Relaxed surfaces of SnPbTi2Pt2 (P-4m2)

Miller indices refer to the conventional cell with roughly a = 4.4 Å, c = 6.2 Å. A slab's termination, or an adsorbate's site, needn't be the most stable one. Unless it was free, the lattice is the bulk crystal's, which may come from another functional.

A (001) slab (6 Pb, 12 Pt, 6 Sn and 12 Ti atoms), relaxed in r2SCAN+rVV10 with the first 22 atoms held:
36
Lattice="6.2164 0 0 0 6.2164 0 0 0 33.3686" pbc="T T F"
Ti 0 0 11.966
Pb 3.108 0 11.966
Pb 0 3.108 11.966
Ti 3.108 3.108 11.966
Pt 4.662 1.554 13.573
Pt 1.554 4.662 13.573
Sn 0 0 15.077
Ti 3.108 0 15.077
Ti 0 3.108 15.077
Sn 3.108 3.108 15.077
Pt 1.554 1.554 16.582
Pt 4.662 4.662 16.582
Ti 0 0 18.189
Pb 3.108 0 18.189
Pb 0 3.108 18.189
Ti 3.108 3.108 18.189
Pt 4.662 1.554 19.796
Pt 1.554 4.662 19.796
Sn 0 0 21.3
Ti 3.108 0 21.3
Ti 0 3.108 21.3
Sn 3.108 3.108 21.3
Pt 4.662 1.554 7.676
Sn 2.932 3.284 8.714
Sn 0.176 6.04 8.714
Ti 3.146 0.038 8.939
Ti 6.179 3.071 8.939
Pt 1.554 1.554 10.38
Pt 4.662 4.662 10.38
Pt 1.554 1.554 22.819
Pt 4.662 4.662 22.819
Ti 2.867 3.349 24.158
Ti 0.241 5.976 24.158
Pb 3.432 0.324 24.74
Pb 5.892 2.784 24.74
Pt 1.554 4.662 25.721

A (110) slab (5 Pb, 10 Pt, 5 Sn and 10 Ti atoms), relaxed in r2SCAN+rVV10:
30
Lattice="6.2164 0 0 0 6.2229 0 0 0 30.241" pbc="T T F"
Pt 4.583 4.724 7.72
Pb 0.24 2.884 8.582
Sn 2.892 0.225 8.796
Ti 3.192 3.184 9.046
Ti 6.131 6.129 9.053
Pt 4.7 1.532 10.473
Pt 1.518 4.688 10.473
Sn 0.008 0.005 12.041
Ti 0.003 3.112 11.962
Pb 3.11 3.111 12.038
Ti 3.116 6.219 11.986
Pt 1.565 1.5 13.563
Pt 4.666 4.722 13.563
Ti 0.006 0 15.121
Sn 3.115 0 15.121
Pb 0.008 3.111 15.121
Ti 3.117 3.111 15.121
Pt 4.666 1.5 16.678
Pt 1.565 4.723 16.678
Pb 3.11 3.112 18.203
Sn 0.008 6.218 18.2
Ti 3.116 0.003 18.255
Ti 0.003 3.111 18.279
Pt 1.518 1.535 19.768
Pt 4.7 4.691 19.768
Ti 6.131 0.094 21.188
Ti 3.192 3.038 21.195
Sn 2.892 5.998 21.445
Pb 0.24 3.339 21.659
Pt 4.583 1.498 22.521

A (001) slab (3 Pb, 6 Pt, 3 Sn and 6 Ti atoms), relaxed in r2SCAN+rVV10 with the first 9 atoms held:
18
Lattice="4.3957 0 0 0 4.3957 0 0 0 31.7615" pbc="T T F"
Ti 0 0 11.966
Pb 2.198 2.198 11.966
Pt 2.198 0 13.573
Sn 0 0 15.077
Ti 2.198 2.198 15.077
Pt 0 2.198 16.582
Ti 0 0 18.189
Pb 2.198 2.198 18.189
Pt 2.198 0 19.796
Pt 2.198 0 7.518
Sn 0 0 8.833
Ti 2.198 2.198 8.866
Pt 0 2.198 10.369
Sn 0 0 21.271
Ti 2.198 2.198 21.324
Pt 0 2.198 22.789
Ti 0 0 24.238
Pb 2.198 2.198 24.653

A (101) slab (4 Pb, 8 Pt, 4 Sn and 8 Ti atoms), relaxed in r2SCAN+rVV10 with the first 12 atoms held:
24
Lattice="4.3957 0 0 0 7.6188 0 0 0 27.266" pbc="T T F"
Pb 2.198 1.273 10.94
Sn 0 5.083 10.94
Pt 2.198 6.311 11.808
Pt 0 2.586 11.868
Ti 0 0.005 12.735
Ti 2.198 3.815 12.735
Sn 0 2.547 14.531
Pb 2.198 6.356 14.531
Pt 2.198 3.775 15.398
Pt 0 0.05 15.458
Ti 2.198 1.279 16.326
Ti 0 5.088 16.326
Pb 2.198 3.81 7.394
Sn 0 0.003 7.536
Pt 2.198 1.245 8.244
Pt 0 5.105 8.314
Ti 0 2.556 9.075
Ti 2.198 6.338 9.09
Sn 0 0.011 18.13
Pb 2.198 3.82 18.129
Pt 2.198 1.24 19.074
Pt 0 5.133 19.105
Ti 0 2.536 19.693
Ti 2.198 6.373 19.719

A (100) slab (4 Pb, 8 Pt, 4 Sn and 8 Ti atoms), relaxed in r2SCAN+rVV10 with the first 12 atoms held:
24
Lattice="4.3957 0 0 0 6.2229 0 0 0 30.0848" pbc="T T F"
Ti 2.198 0 11.746
Pb 2.198 3.111 11.746
Pt 0 4.719 11.746
Sn 0 0 13.943
Pt 2.198 1.504 13.943
Ti 0 3.111 13.943
Ti 2.198 0 16.141
Pb 2.198 3.111 16.141
Pt 0 4.719 16.141
Sn 0 0 18.339
Pt 2.198 1.504 18.339
Ti 0 3.111 18.339
Pb 2.198 2.81 6.938
Pt 0 4.62 7.534
Ti 2.198 6.063 7.544
Pt 2.198 1.508 9.517
Ti 0 3.114 9.496
Sn 0 0.042 9.595
Pb 2.198 3.148 20.495
Pt 0 4.712 20.543
Ti 2.198 0.024 20.592
Pt 2.198 1.456 22.608
Ti 0 2.985 22.574
Sn 0 5.983 23.005

A (102) slab (5 Pb, 10 Pt, 5 Sn and 10 Ti atoms), relaxed in r2SCAN+rVV10 with the first 9 atoms held:
30
Lattice="4.3957 0 0 0 10.7709 0 0 0 27.398" pbc="T T F"
Sn 0 3.595 12.429
Ti 0 8.981 12.429
Pt 0 0.932 12.471
Ti 2.198 1.801 13.699
Pt 2.198 4.464 13.657
Pb 2.198 7.187 13.699
Sn 0 0.007 14.969
Ti 0 5.393 14.969
Pt 0 8.115 15.011
Sn 0 0.095 7.313
Pt 0 8.284 7.553
Pt 2.198 0.856 8.623
Ti 2.198 9.033 8.617
Pb 2.198 3.58 8.658
Ti 0 1.802 9.817
Sn 0 7.118 9.89
Pt 0 4.466 9.98
Ti 2.198 5.413 11.126
Pt 2.198 8.067 11.132
Pb 2.198 0.011 11.186
Ti 2.198 8.964 16.121
Pb 2.198 3.553 16.239
Pt 2.198 0.787 16.291
Ti 0 1.899 17.559
Pt 0 4.546 17.582
Sn 0 7.183 17.607
Ti 0 9.991 17.924
Ti 2.198 5.527 18.492
Pt 2.198 8.435 18.487
Pb 2.198 0.557 19.192

A (112) slab (5 Pb, 10 Pt, 5 Sn and 10 Ti atoms), relaxed in r2SCAN+rVV10:
30
Lattice="6.2164 0 0 0 8.7959 0 0 0 23.5685" pbc="T T F"
Pb 3.363 2.22 6.97
Sn 3.282 6.586 7.125
Pt 1.601 8.782 7.527
Ti 0.113 2.215 7.578
Pt 1.54 4.42 7.56
Ti 0.062 6.589 7.553
Ti 3.028 0.023 9.539
Ti 3.039 4.389 9.543
Pt 4.623 6.558 9.547
Pb 6.107 0.008 9.623
Pt 4.593 2.246 9.585
Sn 6.123 4.398 9.629
Pt 1.481 0.05 11.818
Sn 3.059 2.206 11.784
Ti 6.164 2.206 11.784
Pt 1.481 4.362 11.75
Pb 3.048 6.604 11.784
Ti 6.167 6.604 11.784
Sn 6.123 0.013 13.94
Pb 6.107 4.403 13.946
Ti 3.039 0.023 14.025
Pt 4.593 2.166 13.984
Ti 3.028 4.389 14.03
Pt 4.623 6.65 14.022
Ti 0.113 2.196 15.99
Pt 1.601 4.425 16.041
Ti 0.062 6.619 16.016
Pt 1.54 8.788 16.008
Sn 3.282 6.622 16.444
Pb 3.363 2.192 16.598

A (111) slab (10 Pb, 20 Pt, 10 Sn and 20 Ti atoms), relaxed in r2SCAN+rVV10 with the first 20 atoms held:
60
Lattice="7.6188 0 0 2.5466 11.3511 0 0 0 28.6032" pbc="T T F"
Pt 7.669 5.129 12.239
Pt 5.133 10.804 12.239
Ti 0.005 0.002 12.911
Pb 6.356 2.84 12.911
Ti 5.088 5.678 12.911
Pb 3.82 8.516 12.911
Pt 3.775 3.389 13.583
Pt 8.858 9.065 13.583
Sn 2.547 1.138 14.302
Ti 1.279 3.976 14.302
Sn 7.629 6.814 14.302
Ti 6.361 9.651 14.302
Pt 7.669 1.724 15.02
Pt 5.133 7.4 15.02
Ti 5.088 2.274 15.692
Pb 3.82 5.111 15.692
Ti 2.552 7.949 15.692
Pb 8.903 10.787 15.692
Pt 8.858 5.66 16.364
Pt 6.322 11.336 16.364
Pb 1.476 4.538 7.438
Pt 6.461 4.296 8.188
Sn 5.127 2.086 8.373
Pt 3.983 9.911 8.393
Sn 2.46 7.663 8.575
Ti 9.074 10.667 8.845
Ti 3.956 4.994 8.872
Ti 6.341 11.196 9.174
Pt 2.719 2.899 9.499
Pt 7.704 8.73 9.522
Pb 6.5 6.318 9.973
Pb 1.251 0.692 10.112
Ti 7.608 3.401 10.105
Ti 5.095 8.912 10.244
Pt 6.263 1.102 10.766
Pt 3.824 6.709 10.832
Ti 3.838 1.73 11.524
Sn 2.52 4.529 11.548
Ti 8.921 7.365 11.482
Sn 7.64 10.248 11.635
Sn 7.624 3.409 16.977
Ti 1.281 0.571 17.132
Ti 6.317 6.219 17.07
Sn 5.1 9.099 17.052
Pt 5.184 3.93 17.831
Pt 2.624 9.665 17.781
Ti 2.689 4.45 18.362
Pb 8.799 7.491 18.482
Ti 7.645 10.204 18.467
Pb 3.712 1.624 18.656
Pt 1.138 2.411 19.101
Pt 6.163 7.827 19.095
Ti 7.714 5.052 19.398
Ti 3.811 8.331 19.734
Ti 6.351 2.648 19.759
Sn 2.913 11.258 20.034
Sn 5.148 5.492 20.227
Pt 2.555 5.931 20.241
Pt 5.36 0.275 20.373
Pb 5.904 9.865 21.18

A (211) slab (6 Pb, 12 Pt, 6 Sn and 12 Ti atoms), relaxed in r2SCAN+rVV10 with the first 16 atoms held:
36
Lattice="7.6188 0 0 -2.5466 8.4192 0 0 0 25.4938" pbc="T T F"
Ti 2.541 0.764 10.646
Ti 1.268 4.974 10.646
Pt 7.579 0.024 11.099
Pt -1.229 4.183 11.13
Pb 3.809 3.442 11.583
Sn 2.536 7.652 11.583
Ti 6.351 1.911 12.52
Ti 5.077 6.121 12.52
Pt 3.854 1.121 13.004
Pt 2.497 5.381 12.973
Pb 1.273 0.38 13.458
Sn 0 4.59 13.458
Ti 2.541 3.059 14.395
Ti 1.268 7.268 14.395
Pt -0.039 2.319 14.848
Pt -1.229 6.478 14.879
Pt 4.803 6.005 7.524
Pb 3.619 1.09 7.628
Pt 6.219 1.907 7.593
Sn 2.351 5.302 7.83
Ti 5.006 3.797 8.779
Ti 3.754 8.027 8.793
Pt 2.552 3.068 9.268
Pt 1.37 7.3 9.312
Pb -1.206 6.524 9.619
Sn 0.067 2.315 9.706
Sn 5.091 1.517 15.47
Pb 3.793 5.745 15.518
Ti 2.395 0.735 16.277
Ti 6.191 4.171 16.262
Ti 1.115 4.904 16.26
Ti 4.936 8.356 16.302
Pt 3.301 3.213 16.642
Pt 1.968 7.552 16.661
Sn -0.577 6.703 17.598
Pb 0.619 2.483 17.714

A (201) slab (5 Pb, 10 Pt, 5 Sn and 10 Ti atoms), relaxed in r2SCAN+rVV10 with the first 10 atoms held:
30
Lattice="4.3957 0 0 0 13.1992 0 0 0 25.0619" pbc="T T F"
Pt 2.198 5.822 10.96
Pb 2.198 0.738 11.495
Ti 0 7.338 11.495
Pt 0 2.253 12.03
Ti 2.198 3.672 12.531
Sn 0 10.271 12.531
Pt 2.198 11.69 13.032
Ti 0 0.006 13.567
Pb 2.198 6.606 13.567
Pt 0 8.121 14.102
Pb 2.198 2.262 7.341
Pt 0 3.74 8.047
Ti 2.198 5.122 8.535
Sn 0 11.774 8.624
Pt 2.198 13.195 8.908
Pb 2.198 7.971 9.036
Ti 0 1.499 9.327
Pt 0 9.497 10.015
Ti 2.198 10.859 10.4
Sn 0 4.432 10.553
Sn 0 2.969 14.619
Ti 2.198 9.52 14.567
Pt 2.198 4.388 15.194
Ti 0 5.851 15.565
Pb 2.198 12.511 15.621
Pt 0 0.8 16.197
Ti 2.198 2.18 16.486
Sn 0 8.418 16.881
Pt 2.198 10.116 16.972
Ti 0 11.415 17.209

A (103) slab (12 Pb, 24 Pt, 12 Sn and 24 Ti atoms), relaxed in r2SCAN+rVV10 with the first 28 atoms held:
72
Lattice="4.3957 0 0 0 29.163 0 0 0 25.9555" pbc="T T F"
Pt 2.198 7.273 11.102
Pt 2.198 21.854 11.102
Pt 0 0.026 11.195
Pt 0 14.608 11.195
Sn 0 2.656 11.617
Pb 2.198 9.946 11.617
Sn 0 17.237 11.617
Pb 2.198 24.528 11.617
Ti 2.198 0.668 12.555
Ti 0 7.959 12.555
Ti 2.198 15.25 12.555
Ti 0 22.54 12.555
Pt 2.198 3.298 12.978
Pt 2.198 17.879 12.978
Pt 0 10.632 13.071
Pt 0 25.214 13.071
Pb 2.198 5.971 13.493
Sn 0 13.262 13.493
Pb 2.198 20.553 13.493
Sn 0 27.843 13.493
Ti 0 3.984 14.431
Ti 2.198 11.274 14.431
Ti 0 18.565 14.431
Ti 2.198 25.856 14.431
Pt 0 6.657 14.947
Pt 2.198 13.904 14.854
Pt 0 21.239 14.947
Pt 2.198 28.485 14.854
Pt 2.198 0.947 7.551
Pt 0 8.177 7.645
Pt 0 22.691 7.622
Pb 2.198 3.634 7.655
Sn 0 25.282 7.843
Sn 0 10.765 7.869
Pb 2.198 17.565 7.914
Ti 0 1.446 8.818
Ti 2.198 8.724 8.82
Ti 2.198 23.222 8.809
Ti 0 15.902 8.861
Pt 2.198 11.296 9.295
Pt 2.198 25.773 9.26
Pt 0 3.945 9.361
Pt 0 18.479 9.361
Pb 2.198 14.054 9.498
Sn 0 6.576 9.708
Sn 0 21.109 9.71
Pb 2.198 28.453 9.663
Ti 2.198 4.657 10.633
Ti 0 12.028 10.646
Ti 2.198 19.229 10.627
Ti 0 26.542 10.637
Pb 2.198 16.594 15.37
Sn 0 9.273 15.47
Sn 0 23.827 15.475
Pb 2.198 2.004 15.583
Ti 0 26.593 16.24
Ti 0 0.077 16.258
Ti 0 12.01 16.27
Ti 0 14.732 16.336
Ti 2.198 21.992 16.294
Ti 2.198 4.844 16.356
Ti 2.198 7.494 16.38
Pt 2.198 10.377 16.636
Pt 2.198 24.858 16.613
Pt 0 3.352 16.738
Pt 0 17.337 16.862
Sn 0 20.001 17.29
Sn 0 6.01 17.684
Pb 2.198 13.156 17.701
Pb 2.198 27.673 17.683
Ti 2.198 18.082 17.936
Pt 2.198 20.614 18.445

A (113) slab (12 Pb, 24 Pt, 12 Sn and 24 Ti atoms), relaxed in r2SCAN+rVV10:
72
Lattice="6.2164 0 0 0 22.4207 0 0 0 25.0522" pbc="T T F"
Pb 0.183 21.56 7.192
Ti 3.226 21.541 7.699
Pt 1.781 12.777 7.942
Sn 3.497 14.849 7.862
Sn 0.171 3.509 8.033
Pt 4.668 1.317 8.074
Ti 0.153 14.588 8.422
Ti 3.158 3.409 8.468
Pb 0.129 7.825 8.68
Pt 1.625 16.772 8.7
Pb 3.291 18.939 8.714
Pt 4.641 5.542 8.854
Ti 0.106 19.103 9.154
Ti 3.076 7.697 9.276
Pt 4.466 9.832 9.632
Pt 1.589 21.121 9.64
Sn 6.138 11.904 9.687
Ti 3.067 12.141 9.934
Ti 6.178 0.871 9.981
Sn 3.042 0.867 10.096
Pt 4.693 14.18 10.293
Pt 1.507 2.985 10.399
Ti 3.065 16.407 10.678
Ti 6.082 5.155 10.808
Pb 6.123 16.459 10.759
Pb 2.95 5.196 10.951
Pt 4.604 18.642 11.203
Pt 1.372 7.372 11.253
Ti 6.038 9.463 11.554
Sn 2.894 9.501 11.705
Ti 3.083 20.669 11.711
Sn 6.185 20.737 11.731
Pt 1.417 11.665 11.943
Pt 4.617 0.402 12.152
Ti 6.166 13.796 12.421
Pb 3.049 13.81 12.457
Ti 3.057 2.607 12.631
Pb 6.158 2.592 12.595
Pt 1.509 16.001 12.9
Pt 4.525 4.737 13.109
Sn 6.003 6.902 13.347
Sn 3.077 18.086 13.321
Ti 6.191 18.154 13.341
Ti 2.93 6.94 13.498
Pt 4.48 9.031 13.8
Pt 1.496 20.181 13.849
Pb 6.059 11.207 14.101
Ti 2.974 11.248 14.244
Pb 3.015 22.365 14.293
Ti 6.174 22.417 14.374
Pt 4.615 13.418 14.653
Pt 1.585 2.222 14.76
Sn 6.15 15.536 14.957
Ti 6.175 4.261 15.118
Ti 3.07 15.531 15.071
Sn 3.03 4.499 15.366
Pt 1.358 6.571 15.42
Pt 4.697 17.703 15.413
Ti 6.184 8.706 15.776
Ti 3.215 19.72 15.898
Pt 1.532 10.861 16.199
Pb 0.183 19.885 16.338
Pb 3.238 8.577 16.372
Pt 4.733 22.051 16.352
Ti 3.261 1.814 16.63
Ti 0.049 12.994 16.584
Sn 3.279 12.894 17.019
Pt 1.56 15.086 16.978
Pt 4.889 3.625 17.11
Sn 0.388 1.553 17.19
Ti 0.118 17.282 17.354
Pb 3.291 17.264 17.86
